Relaxed surfaces of MgCd3Sb2As6 (P1)

Miller indices refer to the conventional cell with roughly a = 9.7 Å, b = 7.8 Å, c = 4.8 Å, alpha = 90.0°, beta = 119.4°, gamma = 90.0°. A slab's termination, or an adsorbate's site, needn't be the most stable one. Unless it was free, the lattice is the bulk crystal's, which may come from another functional.

A (110) slab (12 As, 6 Cd, 2 Mg and 4 Sb atoms), relaxed in r2SCAN+rVV10 with the first 8 atoms held:
24
Lattice="4.7573 0 0 -0.0305 11.4502 0 0 0 24.1955" pbc="T T F"
Mg 2.945 1.667 9.889
Cd 0.564 7.363 9.879
As 1.137 3.248 11.041
As 3.502 9.006 11.036
Sb 2.363 5.577 11.257
Sb 4.721 11.334 11.269
Cd 4.187 4.103 12.941
Cd 1.754 9.823 12.926
Cd 1.832 4.371 7.398
Cd 4.21 10.18 7.433
As 4.686 3.342 8.886
As 3.647 5.567 8.879
As 2.3 9.116 8.882
As 1.275 11.348 8.911
As 4.696 8.609 14.443
As 2.373 2.911 14.476
As 3.599 10.837 14.535
As 1.291 5.155 14.553
Mg 2.916 7.018 15.676
Cd 0.57 1.214 15.753
As 0.991 8.525 16.644
As 3.449 2.839 16.661
Sb -0.007 5.089 16.84
Sb 2.331 10.755 16.847

A (110) slab (12 As, 6 Cd, 2 Mg and 4 Sb atoms), relaxed in r2SCAN+rVV10 with the first 8 atoms held:
24
Lattice="4.7573 0 0 -0.0305 11.4502 0 0 0 24.1955" pbc="T T F"
Mg 2.945 1.667 9.889
Cd 0.564 7.363 9.879
As 1.137 3.248 11.041
As 3.502 9.006 11.036
Sb 2.363 5.577 11.257
Sb 4.721 11.334 11.269
Cd 4.187 4.103 12.941
Cd 1.754 9.823 12.926
Cd 4.378 9.845 7.423
Cd 1.505 5.001 7.468
As 4.729 3.293 8.856
As 3.646 5.515 8.891
As 2.307 9.145 8.889
As 1.241 11.361 8.893
As 2.367 2.942 14.502
As 4.719 8.608 14.479
As 1.261 5.164 14.578
As 3.602 10.824 14.553
Cd 0.573 1.21 15.748
Mg 2.92 7.004 15.699
As 3.464 2.853 16.679
As 1.002 8.526 16.689
Sb 0.002 5.095 16.896
Sb 2.332 10.758 16.868

A (1-10) slab (24 As, 12 Cd, 4 Mg and 8 Sb atoms), relaxed in r2SCAN+rVV10 with the first 20 atoms held:
48
Lattice="9.5147 0 0 4.7344 11.5082 0 0 0 25.8249" pbc="T T F"
As 3.529 2.858 11.049
As 8.286 2.858 11.049
As 5.901 8.605 10.998
As 10.658 8.605 10.998
Sb 7.128 10.921 11.225
Sb 11.886 10.921 11.225
Sb 4.767 5.177 11.257
Sb 9.524 5.177 11.257
Mg 1.816 3.661 12.927
Mg 6.574 3.661 12.927
Cd 4.17 9.407 12.897
Cd 8.928 9.407 12.897
As 4.77 2.52 14.548
As 9.528 2.52 14.548
As 3.624 4.686 14.593
As 8.382 4.686 14.593
As 7.141 8.278 14.592
As 11.898 8.278 14.592
As 5.989 10.432 14.625
As 10.747 10.432 14.625
Cd 4.114 4.137 7.976
Mg 6.149 10.457 8.289
As 7.259 2.955 8.824
As 10.587 5.086 8.829
As 9.615 8.739 8.784
As 12.972 10.752 8.776
As 4.595 8.557 8.868
As 8.546 10.903 8.905
As 2.132 2.893 8.961
As 6.218 5.147 8.961
Cd 5.427 1.328 9.859
Cd 2.817 6.789 9.915
Cd 7.867 7.119 9.92
Cd 9.867 1.037 10.111
Cd 7.809 0.69 15.249
Cd 10.052 6.565 15.254
Cd 5.296 6.394 15.598
Cd 2.95 0.714 15.758
As 6.163 2.425 16.62
As 8.517 8.207 16.716
As 1.032 2.406 16.781
As 3.429 8.189 16.83
Sb 2.164 4.788 16.899
Sb 7.254 4.776 16.995
Sb 9.623 10.537 17.02
Sb 4.613 10.572 16.983
Mg 6.126 8.348 17.411
Cd 3.947 2.911 17.758

A (1-11) slab (24 As, 12 Cd, 4 Mg and 8 Sb atoms), relaxed in r2SCAN+rVV10 with the first 24 atoms held:
48
Lattice="9.128 0 0 4.2234 11.7053 0 0 0 24.512" pbc="T T F"
Cd 7.594 3.371 10.115
Cd 9.739 9.209 10.137
As 4.972 0.167 10.22
As 7.055 6.025 10.255
Sb 11.06 5.781 10.488
Sb 13.194 11.638 10.463
Mg 5.766 8.341 10.645
Cd 3.638 2.481 10.674
As 10.21 3.314 10.826
As 12.361 9.158 10.793
As 6.844 1.144 11.448
As 8.939 7.01 11.473
Cd 0.943 0.553 13.039
Cd 3.088 6.391 13.062
As 11.673 9.054 13.145
As 9.533 3.207 13.179
Sb 4.409 2.963 13.412
Sb 6.544 8.82 13.387
Mg 8.244 5.523 13.57
Cd 10.339 11.368 13.598
As 5.71 6.34 13.718
As 3.56 0.496 13.751
As 2.289 4.192 14.397
As 4.417 10.031 14.373
As 2.607 3.013 6.902
As 4.7 8.856 7.015
Sb 6.555 2.744 7.519
Sb 8.695 8.598 7.525
Cd 2.788 0.569 7.805
Cd 4.854 6.409 7.826
As 5.67 0.294 7.872
Cd 9.827 4.462 7.914
As 7.774 6.155 7.898
Mg 11.856 10.192 8.09
As 4.335 3.879 8.436
As 6.48 9.749 8.474
Mg 1.175 2.405 15.914
Cd 5.474 3.54 16.011
Cd 7.55 9.43 15.997
As 2.885 0.406 16.14
As 8.122 3.873 16.126
As 5.019 6.253 16.117
Cd 3.302 8.238 16.06
As 10.231 9.697 16.148
Sb 6.819 0.243 16.905
Sb 8.879 6.068 17.045
As 4.612 1.493 17.46
As 6.692 7.383 17.459

A (22-1) slab (24 As, 12 Cd, 4 Mg and 8 Sb atoms), relaxed in r2SCAN+rVV10 with the first 24 atoms held:
48
Lattice="9.692 0 0 4.963 11.3498 0 0 0 24.3299" pbc="T T F"
Mg 4.455 8.663 10.031
Cd 1.993 3.004 10.054
As 11.436 5.681 10.196
As 13.895 11.313 10.178
Sb 4.835 2.814 10.516
As 5.586 5.346 10.523
Sb 7.301 8.466 10.496
As 8.045 10.997 10.52
Cd 7.671 2.301 10.683
Cd 10.128 8.009 10.672
As 1.154 0.833 11.44
As 3.661 6.54 11.459
Mg 6.804 5.655 12.871
Cd 9.304 11.345 12.894
As 4.092 2.673 13.037
As 6.551 8.305 13.019
Sb 9.649 5.458 13.336
As 7.934 2.338 13.364
As 10.393 7.989 13.36
Sb 12.146 11.155 13.357
Cd 2.784 5.001 13.512
Cd 5.29 10.643 13.523
As 6.009 3.532 14.299
As 8.465 9.174 14.281
As 6.757 3.048 6.914
As 9.281 8.729 6.895
Sb 9.69 0.29 7.637
As 10.497 2.783 7.671
Sb 12.152 5.976 7.653
As 12.979 8.453 7.672
Cd 4.861 4.543 7.832
Cd 7.343 10.175 7.825
Mg 6.768 0.622 7.901
Cd 9.045 6.32 7.907
As 8.436 3.799 8.554
As 10.937 9.502 8.562
Mg 9.113 2.64 15.698
Sb 2.373 2.759 15.823
Cd 11.59 8.325 15.762
Sb 4.85 8.446 15.815
Cd 4.903 1.626 15.904
Cd 7.387 7.296 15.934
As 9.03 5.292 15.952
As 11.538 11.008 15.968
As 3.158 5.11 16.414
As 5.644 10.81 16.402
As 8.421 0.62 17.196
As 10.878 6.256 17.197

A (111) slab (24 As, 12 Cd, 4 Mg and 8 Sb atoms), relaxed in r2SCAN+rVV10 with the first 24 atoms held:
48
Lattice="9.1319 0 0 -4.1487 11.6721 0 0 0 24.4839" pbc="T T F"
As 4.75 4.708 10.122
As 2.709 10.505 10.122
As 8.125 2.536 10.754
As 6.036 8.4 10.765
Cd 1.565 3.357 10.878
Cd -0.518 9.168 10.912
Sb 8.981 0.063 11.087
Sb 6.877 5.917 11.089
As 2.867 5.689 11.347
As 0.824 11.494 11.339
Cd 5.501 2.478 11.431
Mg 3.457 8.301 11.423
As 2.27 1.9 13.054
As 0.229 7.696 13.053
As 3.556 5.592 13.697
As 1.496 11.4 13.686
Cd 8.216 0.549 13.81
Cd 6.134 6.36 13.844
Sb 4.397 3.109 14.021
Sb 2.352 8.927 14.019
As 0.386 2.881 14.279
As -1.656 8.686 14.271
Mg 0.977 5.493 14.354
Cd -1.128 11.342 14.362
As -2.076 7.357 7.025
As 0.042 1.492 7.059
Sb 2.238 2.739 7.577
Sb 0.132 8.608 7.577
As 1.427 5.004 8.318
As -0.659 10.867 8.329
Cd 5.722 0.617 8.45
As 7.453 2.605 8.359
Cd 3.635 6.456 8.405
As 5.349 8.456 8.365
Cd -1.25 5.304 8.47
Mg -3.314 11.103 8.491
As 6.863 4.954 16.045
As 4.734 10.833 16.054
As 1.125 2.734 16.627
Cd 3.176 4.45 16.611
Cd 5.222 8.279 16.641
As -0.973 8.563 16.623
Cd 1.127 10.203 16.583
Mg 7.548 2.455 16.683
Sb 1.991 0.259 16.965
Sb -0.062 6.12 16.978
As 7.144 0.029 17.567
As 5.141 5.846 17.583

A (010) slab (24 As, 12 Cd, 4 Mg and 8 Sb atoms), relaxed in r2SCAN+rVV10 with the first 18 atoms held:
48
Lattice="8.4291 0 0 0.0302 9.5146 0 0 0 29.9901" pbc="T T F"
As 4.207 4.753 11.533
As 4.222 9.511 11.533
As 5.743 1.148 13.041
As 2.64 3.612 13.033
As 5.758 5.906 13.041
As 2.656 8.37 13.033
Sb 4.196 2.381 14.777
Sb 4.211 7.138 14.777
Cd 1.964 0.564 15.008
Cd 6.449 4.173 14.982
Cd 1.979 5.321 15.008
Cd 6.464 8.93 14.982
As 8.422 2.38 15.465
As 8.437 7.137 15.465
As 6.855 1.233 16.948
As 6.87 5.991 16.948
As 1.545 3.524 16.98
As 1.561 8.281 16.98
As 0.05 2.772 7.573
As 0.029 6.774 7.554
Cd 6.941 8.818 7.727
Cd 1.534 0.714 7.764
As 6.924 1.502 9.046
As 1.713 3.663 9.142
As 6.785 5.829 9.074
As 1.538 8.03 9.078
Sb 8.418 0.01 10.773
Sb 0.026 4.785 10.866
Cd 6.198 7.672 10.95
Mg 2.237 1.858 11.054
Cd 6.286 3.033 11.234
Mg 2.266 6.523 11.166
Sb 8.42 4.779 18.708
Cd 6.092 7.809 18.69
Sb 8.414 9.504 18.703
Mg 2.203 1.745 18.809
Cd 6.224 2.909 19.047
Mg 2.261 6.639 18.978
As 4.14 0.009 19.286
As 4.191 4.769 19.45
As 5.753 0.98 20.883
As 2.617 3.426 20.878
As 5.745 6.127 20.893
As 2.559 8.52 20.865
Cd 5.788 4 22.345
Cd 2.562 5.535 22.345
Sb 4.011 1.952 22.619
Sb 4.316 7.592 22.616
